Relaxed structures from a DFT study of the 180° domain wall on (11-20) in wurtzite Al0.417In0.583N

They can include metastable forms and reference structures, such as a clean host or a free molecule. Learned potentials proposed many of the starting structures, and made any amorphous part.

The alloy with the wall at one place (Al50In70N120), relaxed in r2SCAN+rVV10:
240
Lattice="10.8308 0 0 0 11.5919 0 -0.085 2.8733 25.2194" pbc="T T T"
N 0.244 5.003 0.657
N 0.484 10.78 0.708
N 2.992 2.987 0.822
Al 7.945 5.051 0.837
Al 10.71 8.999 0.792
In 5.168 3.123 0.908
Al 10.586 3.202 0.893
In 2.405 5.01 0.885
N 6.016 5.04 0.909
N 8.805 8.98 0.917
In 5.146 9.11 0.909
Al 2.402 10.933 0.898
In 7.999 10.902 0.864
N 8.642 3.316 0.97
N 2.977 9.125 0.998
N 5.806 11.093 1.098
N 0.51 8.114 2.34
In 10.739 0.349 2.421
N 0.554 2.405 2.429
N 8.5 5.95 2.385
In 10.632 6.09 2.444
N 3.038 0.331 2.494
Al 2.461 2.232 2.466
In 5.072 6.015 2.538
In 7.92 7.975 2.548
Al 2.391 8.1 2.496
Al 5.013 0.348 2.577
N 8.637 0.336 2.57
In 7.789 2.265 2.626
N 2.905 6.217 2.631
N 5.808 7.988 2.55
N 5.635 2.118 2.708
N 3.106 3.296 4.005
N 2.928 9.075 4.062
Al 2.51 10.952 4.122
Al 5.069 3.112 4.203
N 5.729 4.862 4.202
Al 2.395 5.148 4.166
In 7.849 5.114 4.239
In 5.093 9.041 4.242
In 10.626 9.001 4.182
N 0.624 10.982 4.191
In 7.755 10.952 4.231
N 5.619 11.102 4.161
In 10.602 3.24 4.268
N 0.481 5.278 4.334
N 8.483 8.953 4.362
N 8.476 3.092 4.466
N 5.8 2.151 5.723
N 3.015 5.989 5.725
N 3.246 11.78 5.692
In 2.468 2.204 5.816
In 5.138 6.081 5.835
Al 5.158 11.928 5.789
Al 10.511 6.119 5.869
N 8.605 6.291 5.883
In 2.339 8.017 5.877
N 6.014 8.028 5.901
Al 7.93 8.078 5.928
In 10.479 11.885 5.852
Al 7.782 2.185 5.954
N 0.209 7.936 6.031
N 8.347 11.978 6.003
N 0.36 2.274 6.08
N 0.14 5.003 7.346
N 5.88 11.029 7.332
N 8.544 3.009 7.537
In 5.122 3.149 7.519
In 2.31 5.084 7.539
Al 10.467 8.977 7.526
N 8.518 9.14 7.462
N 0.311 10.726 7.512
In 2.436 10.926 7.523
Al 7.801 10.979 7.496
Al 10.48 3.18 7.568
In 7.924 5.083 7.56
N 5.785 5.152 7.601
In 5.166 9.03 7.599
N 3.013 3.091 7.697
N 3.041 8.865 7.729
N 0.373 8.096 9.028
N 8.307 11.97 9.041
Al 7.869 2.227 9.132
In 10.525 11.988 9.112
N 6.002 2.229 9.157
Al 2.316 2.287 9.23
N 0.374 2.424 9.196
In 10.617 6.07 9.159
Al 2.304 7.969 9.228
In 5.259 11.898 9.215
N 3.015 12.11 9.235
N 2.799 6.158 9.341
In 5.056 6.197 9.269
In 7.878 8.058 9.254
N 8.429 6.049 9.36
N 5.703 8.183 9.458
N 8.05 3.289 10.758
N 2.372 3.357 10.845
Al 8.62 5.076 10.939
N 2.479 8.763 10.941
In 3.108 10.781 10.931
In 8.296 10.932 10.934
N 10.471 10.96 10.941
In 5.859 3.211 11.003
Al 0.453 3.264 10.955
N 10.525 4.955 10.977
Al 3.032 5.135 10.954
In 0.282 8.979 10.99
N 4.918 5.074 11.062
Al 5.835 9.027 11.133
N 5.332 10.837 11.12
N 7.759 8.912 11.216
N 8.001 6.116 12.428
N 2.563 6.155 12.496
N 5.18 1.994 12.623
In 3.052 2.245 12.566
In 8.624 2.273 12.556
N -0.032 2.408 12.636
In 0.41 6.087 12.616
In 5.826 6.188 12.62
Al 3.106 7.99 12.55
Al 8.486 7.962 12.643
N 2.471 11.82 12.62
N 5.023 8.212 12.655
Al 5.821 11.818 12.69
In 0.374 11.888 12.662
N 7.701 11.952 12.682
N 10.38 8.056 12.775
N 2.297 8.836 14.097
N 7.685 8.784 14.156
Al 5.806 8.946 14.248
N 7.877 3.126 14.34
N 10.683 4.923 14.306
In 3.107 5.082 14.306
In 8.53 5.124 14.28
Al 0.373 8.926 14.254
N 10.578 10.71 14.334
In 3.181 10.841 14.333
In 8.414 10.804 14.328
N 5.372 10.861 14.349
In 5.765 3.079 14.372
Al 0.479 3.163 14.355
N 5.244 5.147 14.389
N 2.396 3.056 14.461
N 5.284 7.887 15.765
N 10.614 8.042 15.812
Al 5.774 6.018 15.946
In 3.12 7.971 15.921
Al 3.099 2.219 16.036
N 10.669 2.378 16
In 0.429 6.016 16.018
N 7.668 6.045 16.011
In 8.465 8.02 16.001
Al 5.814 11.841 15.991
In 0.391 11.892 15.995
N 2.516 12.007 16.021
N 5.07 2.062 16.14
In 8.521 2.152 16.102
N 2.539 5.965 16.161
N 7.735 11.726 16.161
N 5.084 4.959 17.436
N 2.366 3.263 17.513
N 5.217 10.931 17.499
Al 5.755 3.136 17.604
Al 0.429 3.197 17.641
In 5.864 8.927 17.57
N 10.585 4.935 17.702
Al 3.148 5.038 17.652
In 8.458 5.059 17.712
In 0.312 8.957 17.674
In 3.113 10.874 17.726
Al 8.487 10.917 17.72
N 10.38 10.949 17.707
N 2.459 8.84 17.764
N 7.668 3.075 17.866
N 8.008 9.066 17.89
N 5.134 2.33 19.156
In 5.673 6.008 19.246
N 8.003 11.982 19.213
Al 8.558 2.219 19.329
In 3.026 2.287 19.311
N 10.52 2.426 19.307
N 2.673 6.036 19.346
Al 3.102 7.962 19.308
N 4.97 8.015 19.261
In 5.827 11.926 19.28
In 0.489 5.989 19.396
N 7.819 6.261 19.358
N 10.402 7.929 19.393
Al 8.52 8.013 19.418
In 0.337 11.956 19.42
N 2.485 11.823 19.508
N 2.547 9.027 20.81
N 8.036 2.969 21.003
In 5.877 3.095 20.977
Al 0.325 3.164 21.028
N 2.23 3.355 20.982
N 4.96 5.015 20.991
Al 3.059 5.067 21.014
In 8.524 5.09 21.003
In 5.806 8.99 20.954
Al 3.094 10.886 21.013
In 8.462 10.916 21.011
N 10.621 4.944 21.117
N 7.982 8.814 21.075
In 0.382 9.005 21.061
N 5.045 11.009 21.108
N 10.557 11.024 21.229
N 2.265 11.78 22.485
In 3.036 7.935 22.616
N 5.08 13.593 22.613
Al 8.591 13.742 22.642
In 2.966 13.797 22.635
N 2.539 5.842 22.697
In 5.787 6.044 22.663
N 7.928 6.213 22.715
N 5.122 8.018 22.677
Al 8.565 7.984 22.73
Al 0.393 11.891 22.733
Al 5.767 11.876 22.656
N 7.696 12.028 22.686
N 10.594 13.77 22.708
N 10.473 8.043 22.842
In 0.395 6.01 22.858
N 7.887 3.053 24.126
N 5.146 11.035 24.215
Al 0.442 3.119 24.348
In 5.702 3.074 24.3
Al 3.053 4.977 24.34
N 4.952 5.005 24.279
N 8.003 8.8 24.343
Al 0.334 8.99 24.329
N 2.242 8.954 24.278
In 5.818 9.045 24.34
N -0.051 10.895 24.334
In 2.908 10.937 24.322
In 8.548 10.851 24.275
In 8.505 5.039 24.38
N 2.391 3.205 24.458
N 10.675 4.896 24.608

The alloy with the wall at one place (Al50In70N120), relaxed in r2SCAN+rVV10:
240
Lattice="10.8308 0 0 0 11.5919 0 -0.085 2.8733 25.2194" pbc="T T T"
N 0.245 5.002 0.666
N 0.486 10.78 0.718
N 2.996 2.989 0.829
Al 7.948 5.051 0.845
Al 10.712 8.998 0.803
In 5.172 3.121 0.917
Al 10.589 3.201 0.901
In 2.408 5.01 0.894
N 6.019 5.038 0.916
N 8.808 8.981 0.926
In 5.151 9.109 0.915
Al 2.405 10.933 0.906
In 8.002 10.903 0.876
N 8.645 3.315 0.98
N 2.981 9.127 1.006
N 5.81 11.092 1.107
In 10.744 0.348 2.432
N 0.559 2.404 2.437
N 8.505 5.949 2.392
N 0.514 8.115 2.352
N 3.045 0.333 2.499
Al 2.467 2.233 2.473
In 5.079 6.015 2.545
In 10.637 6.091 2.453
Al 2.396 8.102 2.504
Al 5.02 0.347 2.587
N 8.642 0.334 2.584
In 7.796 2.264 2.637
N 2.912 6.22 2.636
N 5.815 7.987 2.554
In 7.928 7.976 2.558
N 5.642 2.117 2.718
N 3.115 3.301 4.005
N 2.935 9.077 4.07
Al 2.518 10.955 4.125
Al 5.077 3.114 4.211
N 5.737 4.863 4.209
In 7.857 5.112 4.245
Al 2.404 5.152 4.171
In 5.1 9.039 4.245
In 10.638 9.002 4.2
In 7.766 10.949 4.247
N 0.631 10.985 4.203
N 5.63 11.1 4.17
In 10.612 3.242 4.277
N 0.49 5.28 4.343
N 8.497 8.952 4.37
N 8.487 3.089 4.478
N 5.813 2.148 5.732
N 3.027 5.998 5.727
N 3.258 11.786 5.688
In 2.484 2.213 5.817
In 5.149 6.079 5.848
Al 5.171 11.926 5.798
Al 10.523 6.12 5.882
N 8.617 6.289 5.887
In 2.35 8.021 5.889
N 6.029 8.028 5.9
Al 7.946 8.079 5.938
In 10.484 11.89 5.865
Al 7.795 2.179 5.966
N 8.353 11.974 6.024
N 0.375 2.278 6.09
N 0.222 7.934 6.052
N 0.144 5.016 7.366
N 5.888 11.044 7.357
N 8.554 2.996 7.548
In 5.168 3.134 7.539
In 2.317 5.102 7.539
N 8.532 9.131 7.477
N 0.298 10.732 7.523
In 2.419 10.932 7.497
Al 7.814 10.979 7.523
Al 10.495 3.184 7.575
N 5.795 5.149 7.607
In 7.937 5.076 7.555
In 5.176 9.031 7.589
Al 10.498 8.97 7.556
N 3.039 3.11 7.679
N 3.052 8.881 7.733
N 0.451 8.115 9.089
N 8.329 11.949 9.103
N 6.052 2.237 9.243
Al 7.918 2.243 9.182
Al 2.318 2.326 9.222
N 0.379 2.439 9.228
In 10.583 6.082 9.192
In 7.821 8.049 9.247
In 5.154 11.914 9.21
In 10.502 11.964 9.16
N 2.991 12.138 9.194
In 5.046 6.135 9.319
Al 2.377 8.01 9.281
N 8.455 6.035 9.371
N 2.859 6.168 9.353
N 5.701 8.167 9.454
N 2.954 3.345 10.726
N 8.6 3.308 10.7
In 5.096 3.169 10.882
Al 10.541 3.25 10.869
N 0.464 4.973 10.872
Al 2.338 5.146 10.88
N 5.974 5.091 10.947
Al 7.857 5.119 10.883
N 3.083 8.778 10.922
In 10.533 8.989 10.924
In 2.514 10.867 10.868
In 7.703 10.889 10.902
N 0.4 10.97 10.863
Al 5.016 8.983 10.999
N 8.426 8.908 11.095
N 5.53 10.812 11.052
In 7.865 2.26 12.447
N 2.916 6.113 12.428
N 8.327 6.168 12.416
N 5.661 1.983 12.549
In 2.437 2.263 12.518
In 10.56 6.074 12.528
Al 2.38 7.939 12.507
Al 7.697 7.967 12.53
N 5.753 8.191 12.534
N 0.216 2.453 12.57
In 5.157 6.167 12.575
N 0.488 8.026 12.625
Al 5.093 11.804 12.618
N 3.196 11.899 12.576
N 8.484 11.88 12.566
In 10.627 11.955 12.6
N 7.748 8.826 14.211
N 2.429 8.865 14.199
N 10.582 4.921 14.309
In 2.964 5.072 14.34
In 8.365 5.104 14.295
Al 0.506 8.943 14.272
Al 5.863 8.992 14.264
N 10.677 10.695 14.331
N 5.36 10.867 14.338
In 5.625 3.077 14.386
N 7.775 3.115 14.373
Al 0.395 3.183 14.364
N 5.147 5.138 14.422
In 8.435 10.801 14.368
In 3.113 10.858 14.41
N 2.339 3.05 14.516
N 5.304 7.892 15.752
N 10.631 8.05 15.778
Al 5.743 6.021 15.949
N 10.625 2.382 16.008
In 0.378 6.014 15.999
N 7.631 6.056 16.043
In 3.163 7.952 15.978
In 8.491 8.006 16.005
Al 5.8 11.832 15.976
In 0.368 11.904 16.002
Al 3.067 2.219 16.073
In 8.481 2.157 16.1
N 2.485 12.021 16.076
N 5.029 2.047 16.162
N 2.489 5.973 16.196
N 7.723 11.726 16.172
N 5.057 4.959 17.446
N 2.337 3.265 17.538
N 5.214 10.923 17.496
Al 5.731 3.135 17.614
Al 0.402 3.199 17.65
In 5.876 8.922 17.572
N 10.563 4.939 17.703
Al 3.121 5.036 17.672
In 8.437 5.053 17.725
In 0.312 8.953 17.665
Al 8.481 10.913 17.73
N 10.372 10.943 17.712
N 2.453 8.839 17.791
In 3.112 10.867 17.755
N 7.644 3.071 17.877
N 8.014 9.059 17.892
N 5.118 2.326 19.167
N 7.994 11.978 19.221
Al 8.544 2.217 19.337
In 3.011 2.285 19.328
N 10.505 2.425 19.315
In 5.663 6.005 19.253
Al 3.097 7.962 19.328
N 4.965 8.015 19.261
In 5.818 11.923 19.28
In 0.479 5.988 19.396
N 2.663 6.037 19.363
N 7.809 6.261 19.37
N 10.4 7.93 19.39
Al 8.518 8.011 19.424
In 0.327 11.953 19.425
N 2.475 11.821 19.526
N 2.545 9.026 20.828
N 8.028 2.966 21.012
In 5.869 3.092 20.984
Al 0.316 3.163 21.038
N 2.221 3.355 20.997
N 4.953 5.013 21
Al 3.052 5.065 21.027
In 8.517 5.088 21.012
In 5.804 8.988 20.958
Al 3.09 10.885 21.029
In 8.457 10.915 21.02
N 10.615 4.944 21.122
N 7.98 8.812 21.081
In 0.379 9.003 21.064
N 5.042 11.007 21.113
N 10.553 11.023 21.237
N 2.262 11.78 22.499
In 3.035 7.933 22.63
N 5.077 13.591 22.623
In 2.963 13.796 22.646
N 2.537 5.842 22.709
In 5.786 6.042 22.671
N 7.927 6.213 22.725
N 5.122 8.016 22.683
Al 8.565 7.983 22.737
Al 0.39 11.889 22.742
Al 5.765 11.874 22.662
N 7.693 12.027 22.695
Al 8.587 13.74 22.652
N 10.589 13.768 22.717
N 10.473 8.043 22.848
In 0.392 6.008 22.864
N 7.887 3.052 24.137
N 5.145 11.032 24.221
In 5.703 3.072 24.309
Al 3.054 4.977 24.349
N 4.953 5.003 24.287
Al 0.333 8.988 24.337
N 2.241 8.955 24.289
In 5.82 9.042 24.346
N -0.051 10.894 24.344
In 2.907 10.937 24.333
In 8.549 10.851 24.285
Al 0.441 3.119 24.358
In 8.505 5.039 24.39
N 8.005 8.799 24.351
N 2.39 3.206 24.467
N 10.675 4.895 24.616

The alloy with the wall at one place (Al50In70N120), relaxed in r2SCAN+rVV10:
240
Lattice="10.8308 0 0 0 11.5919 0 -0.085 2.8733 25.2194" pbc="T T T"
N 0.242 5.002 0.667
N 0.481 10.78 0.718
N 2.99 2.988 0.831
Al 7.942 5.051 0.846
Al 10.707 8.998 0.804
In 5.165 3.12 0.921
Al 10.584 3.201 0.904
In 2.404 5.01 0.892
N 6.014 5.036 0.92
N 8.803 8.981 0.926
In 5.144 9.108 0.919
Al 2.4 10.933 0.905
In 7.997 10.903 0.876
N 8.641 3.316 0.982
N 2.974 9.126 1.005
N 5.806 11.091 1.111
In 10.74 0.347 2.434
N 0.554 2.403 2.439
N 8.502 5.95 2.392
N 0.51 8.114 2.353
N 3.04 0.331 2.5
Al 2.462 2.232 2.475
In 5.074 6.013 2.55
In 10.634 6.09 2.455
Al 2.391 8.1 2.504
Al 5.015 0.345 2.591
N 8.638 0.334 2.583
In 7.791 2.263 2.638
N 2.907 6.218 2.637
N 5.81 7.985 2.558
In 7.923 7.975 2.556
N 5.637 2.116 2.723
N 3.11 3.297 4.008
N 2.932 9.074 4.07
Al 2.513 10.952 4.126
Al 5.072 3.112 4.217
N 5.733 4.861 4.213
Al 2.4 5.148 4.171
In 7.852 5.111 4.242
In 10.635 8.999 4.203
In 7.763 10.947 4.245
N 0.627 10.983 4.206
N 5.627 11.097 4.175
In 10.607 3.239 4.279
N 0.486 5.278 4.344
In 5.096 9.037 4.251
N 8.493 8.95 4.366
N 8.481 3.088 4.478
N 5.806 2.146 5.741
N 3.024 5.992 5.727
N 3.254 11.781 5.69
In 2.48 2.208 5.823
Al 5.167 11.922 5.804
In 5.145 6.075 5.854
Al 10.52 6.117 5.883
N 8.614 6.288 5.883
In 2.35 8.015 5.888
N 6.027 8.025 5.907
Al 7.944 8.078 5.934
In 10.48 11.886 5.87
Al 7.788 2.177 5.964
N 8.349 11.972 6.021
N 0.37 2.274 6.092
N 0.221 7.931 6.056
N 0.138 5.011 7.367
N 5.884 11.041 7.367
N 8.543 2.991 7.545
In 2.313 5.094 7.537
In 7.932 5.07 7.542
N 8.535 9.131 7.466
N 0.297 10.728 7.529
In 2.419 10.923 7.496
Al 7.811 10.978 7.518
In 5.161 3.128 7.553
Al 10.487 3.179 7.575
N 5.79 5.143 7.614
In 5.179 9.025 7.602
Al 10.5 8.966 7.56
N 3.033 3.103 7.688
N 3.056 8.872 7.731
N 0.462 8.106 9.095
N 8.328 11.955 9.094
Al 7.905 2.245 9.181
Al 2.309 2.319 9.233
N 0.37 2.438 9.229
In 10.579 6.074 9.196
In 7.832 8.042 9.228
In 5.145 11.91 9.222
In 10.503 11.958 9.17
N 2.984 12.13 9.191
N 6.036 2.237 9.27
In 5.049 6.125 9.334
Al 2.391 7.998 9.281
N 8.449 6.027 9.356
N 2.861 6.153 9.351
N 5.712 8.159 9.471
N 8.583 3.306 10.686
N 2.923 3.319 10.755
In 5.066 3.159 10.915
Al 10.519 3.25 10.859
N 0.448 4.98 10.89
Al 2.326 5.13 10.872
Al 7.843 5.114 10.861
N 3.101 8.767 10.913
In 10.581 8.974 10.94
In 2.517 10.864 10.867
In 7.704 10.886 10.871
N 0.393 10.977 10.884
N 5.958 5.088 10.979
N 8.461 8.915 11.046
Al 5.048 8.981 11.02
N 5.528 10.818 11.074
In 7.831 2.275 12.446
N 2.921 6.104 12.414
N 8.347 6.18 12.38
Al 2.424 7.953 12.534
Al 7.775 8.007 12.529
N 5.705 1.974 12.594
In 2.317 2.248 12.564
N 0.144 2.422 12.574
In 10.52 6.091 12.558
In 5.097 6.18 12.601
N 5.855 8.212 12.596
N 3.184 11.9 12.588
N 8.427 11.868 12.583
In 10.53 11.905 12.635
N 0.539 8.065 12.734
Al 5.059 11.794 12.665
N 3.223 8.817 14.016
N 8.579 8.828 14.029
N 8.51 3.19 14.23
N 0.23 4.94 14.235
In 2.448 5.021 14.229
In 7.822 5.173 14.186
Al 10.512 8.937 14.184
Al 5.119 8.976 14.182
In 7.773 10.784 14.247
In 5.169 3.076 14.325
Al 10.42 3.215 14.252
N 0.296 10.701 14.284
In 2.508 10.814 14.268
N 5.539 10.865 14.314
N 3.003 3.016 14.41
N 5.615 5.133 14.361
N 5.323 7.887 15.774
N 10.623 8.059 15.844
N 10.576 2.409 16.011
In 0.312 6.035 16.035
Al 5.756 6.039 15.99
In 3.102 7.914 15.968
In 8.437 8.036 16.036
Al 5.756 11.841 16.02
In 0.292 11.953 16.019
Al 3.109 2.182 16.085
In 8.388 2.16 16.105
N 7.663 6.088 16.097
N 2.455 12.023 16.055
N 5.107 2.037 16.209
N 2.481 5.943 16.153
N 7.696 11.728 16.18
N 5.052 4.958 17.441
N 2.338 3.251 17.509
N 5.181 10.919 17.517
Al 5.738 3.144 17.632
Al 0.4 3.197 17.627
Al 3.116 5.027 17.635
In 5.841 8.928 17.578
N 10.569 4.934 17.724
In 8.454 5.061 17.747
In 0.307 8.975 17.681
In 3.079 10.87 17.718
Al 8.463 10.922 17.731
N 10.349 10.953 17.721
N 2.448 8.833 17.776
N 7.64 3.092 17.888
N 7.981 9.08 17.908
N 5.109 2.337 19.181
N 7.976 11.99 19.22
Al 8.543 2.222 19.341
In 3 2.286 19.319
N 10.503 2.429 19.312
N 2.66 6.032 19.348
In 5.653 6.004 19.256
Al 3.09 7.958 19.322
N 4.956 8.011 19.274
In 5.797 11.93 19.287
In 0.481 5.997 19.408
N 7.799 6.267 19.382
N 10.387 7.935 19.397
Al 8.504 8.017 19.431
In 0.322 11.961 19.43
N 2.469 11.818 19.513
N 2.532 9.025 20.819
N 8.024 2.972 21.014
In 5.864 3.095 20.996
Al 0.31 3.167 21.035
N 2.214 3.356 20.99
N 4.947 5.015 21.005
Al 3.047 5.066 21.02
In 8.511 5.094 21.021
In 5.795 8.991 20.963
Al 3.081 10.885 21.02
In 8.446 10.923 21.017
N 10.609 4.947 21.126
N 7.971 8.819 21.087
In 0.367 9.007 21.069
N 5.031 11.009 21.118
N 10.542 11.026 21.238
N 2.255 11.78 22.493
In 3.027 7.935 22.625
N 5.068 13.591 22.63
In 2.955 13.797 22.642
N 2.531 5.842 22.706
In 5.777 6.046 22.674
N 7.918 6.217 22.732
N 5.112 8.019 22.688
Al 8.557 7.987 22.741
Al 0.383 11.891 22.742
Al 5.757 11.875 22.666
N 7.685 12.031 22.697
Al 8.581 13.743 22.653
N 10.584 13.771 22.718
In 0.387 6.01 22.868
N 10.465 8.044 22.852
N 7.88 3.054 24.138
N 5.139 11.032 24.226
In 5.695 3.073 24.314
Al 3.048 4.977 24.348
N 4.947 5.004 24.29
Al 0.328 8.99 24.339
N 2.236 8.956 24.287
N -0.057 10.895 24.344
In 2.902 10.938 24.328
In 8.543 10.853 24.284
Al 0.436 3.119 24.358
In 8.499 5.04 24.393
N 7.997 8.803 24.355
In 5.812 9.042 24.352
N 2.385 3.206 24.466
N 10.67 4.896 24.619
